Relaxed point defects in BaMn3O6 (C2/m)

Each is one defect in a periodic cell, named by the atoms that it adds and removes. Nearby atoms may have rearranged, and its site needn't be the most stable one. Unless it was free, the lattice is the bulk crystal's, which may come from another functional.

One interstitial O atom (Ba6Mn18O37, net moment 22 μB), relaxed in r2SCAN with the lattice free:
61
Lattice="0.7956 4.1658 -5.5399 -0.9014 8.3538 5.541 11.0676 6.1608 -5.6325" pbc="T T T"
O 11.454 10.261 -8.47
O 6.548 8.268 -7.585
O 9.353 8.769 -7.387
Mn 9.937 10.622 -7.272
O 10.027 12.49 -7.24
O 10.323 7.806 -7.012
Mn 5.075 8.354 -6.451
O 5.558 6.044 -6.336
O 8.182 6.183 -5.94
O 8.007 10.537 -5.912
O 11.041 10.343 -5.7
O 3.585 8.34 -5.217
O 6.219 8.5 -4.871
Mn 6.529 10.449 -4.81
O 6.277 12.413 -4.815
Mn 6.697 6.252 -4.744
Ba 9.389 8.36 -4.57
Ba 9.375 12.473 -4.48
Ba 9.367 16.566 -4.381
O 1.827 5.947 -4.083
Mn 1.805 4.182 -3.987
Mn 4.66 8.354 -3.679
Mn 4.734 4.119 -3.641
O 5.205 6.292 -3.591
O 5.018 10.538 -3.581
Mn 4.772 12.467 -3.61
O 7.73 6.5 -3.162
O 7.564 10.385 -3.203
O 7.751 14.505 -3.134
O 3.21 4.111 -2.511
O 3.156 8.355 -2.535
O 3.337 12.462 -2.436
O 5.755 8.524 -2.077
Mn 6.248 6.312 -2.001
Mn 6.139 10.424 -2.01
O 5.881 12.353 -2.029
Mn 6.248 14.553 -1.96
Mn 9.128 10.359 -1.694
O 9.103 12.381 -1.69
Mn 9.137 14.239 -1.643
Ba 1.626 6.305 -1.321
Ba 1.784 2.027 -1.179
Ba 1.589 10.408 -1.188
O 4.665 6.325 -0.852
Mn 4.261 8.381 -0.896
O 4.623 10.485 -0.799
Mn 4.37 12.459 -0.816
O 7.23 10.363 -0.488
O -0.004 8.356 -0.008
O -0.009 12.225 0
O 2.863 12.445 0.287
O 2.879 8.337 0.407
Mn 5.842 10.355 0.809
O 5.418 12.426 0.761
O 1.074 6.198 1.437
Mn 1.009 4.433 1.455
Mn 1.012 8.427 1.534
O 1.039 10.247 1.609
O 4.343 10.211 1.995
O -0.394 4.221 2.609
O -0.37 8.198 2.721

One O vacancy (Ba8Mn24O47, net moment 34 μB), relaxed in r2SCAN:
79
Lattice="0.7669 -7.9709 -5.5859 -9.5489 -9.9636 -5.6158 -8.7821 -1.9927 -11.2017" pbc="T T T"
O -16.49 -17.94 -20.813
O -15.004 -15.908 -19.356
Mn -11.942 -13.939 -18.739
Ba -16.709 -13.953 -17.99
O -13.659 -17.856 -17.648
Mn -13.892 -15.927 -17.644
O -13.506 -14.002 -17.57
O -10.896 -13.906 -17.163
O -8.047 -9.993 -16.735
O -15.43 -11.984 -16.422
O -12.828 -11.921 -16.02
Mn -12.401 -17.937 -15.933
O -12.631 -15.986 -15.919
Mn -12.318 -13.942 -15.929
Mn -12.41 -9.999 -15.927
Ba -9.572 -11.958 -15.615
Mn -6.932 -9.981 -15.175
Mn -14.399 -11.971 -14.852
O -13.96 -9.882 -14.76
O -13.831 -14.043 -14.73
O -11.209 -13.869 -14.267
O -11.311 -17.991 -14.228
O -11.303 -10.023 -14.194
O -8.446 -13.894 -13.887
O -8.527 -10.037 -13.894
O -8.382 -5.957 -13.934
O -13.24 -11.862 -13.262
O -13.124 -8.057 -13.268
Mn -12.859 -9.963 -13.168
Mn -12.702 -13.919 -13.139
Mn -9.898 -17.979 -12.734
O -9.914 -16.083 -12.716
Mn -9.887 -14.17 -12.727
Mn -9.964 -9.741 -12.73
O -9.902 -7.825 -12.721
Mn -9.843 -5.938 -12.724
Ba -7.133 -11.962 -12.369
Ba -7.16 -7.944 -12.38
O -11.612 -13.869 -11.599
O -11.75 -10.009 -11.643
O -8.813 -13.88 -11.208
O -8.892 -10.034 -11.199
O -8.751 -5.956 -11.175
O -5.905 -9.98 -10.806
O -5.744 -5.95 -10.715
Ba -10.371 -11.954 -9.858
Ba -10.36 -7.966 -9.939
Mn -7.652 -13.934 -9.607
O -7.676 -11.953 -9.637
Mn -7.699 -9.975 -9.612
O -7.691 -7.982 -9.603
Mn -7.633 -5.966 -9.581
O -7.675 -3.983 -9.57
Mn -4.85 -9.974 -9.242
Mn -4.651 -5.977 -9.201
O -4.298 -12.055 -9.136
O -4.383 -7.878 -9.144
O -9.19 -9.984 -8.365
O -6.295 -9.999 -8.053
O -6.129 -5.939 -8.03
O -6.304 -2.018 -8.045
O -3.681 -9.88 -7.661
Mn -3.276 -7.995 -7.551
O -3.543 -6.072 -7.609
Ba -7.919 -7.998 -6.786
O -4.894 -7.926 -6.471
Mn -5.201 -9.966 -6.447
Mn -5.084 -5.998 -6.434
O -4.711 -4.052 -6.352
Mn -5.219 -1.978 -6.44
O -2.231 -8.034 -6.001
O -6.521 -5.963 -5.202
O -3.939 -6.056 -4.828
O -4.059 -1.93 -4.836
Mn -3.537 -3.969 -4.74
Ba -0.814 -5.988 -4.328
Mn -5.484 -5.982 -3.646
O -2.478 -3.95 -3.138
O -1.105 -2 -1.521
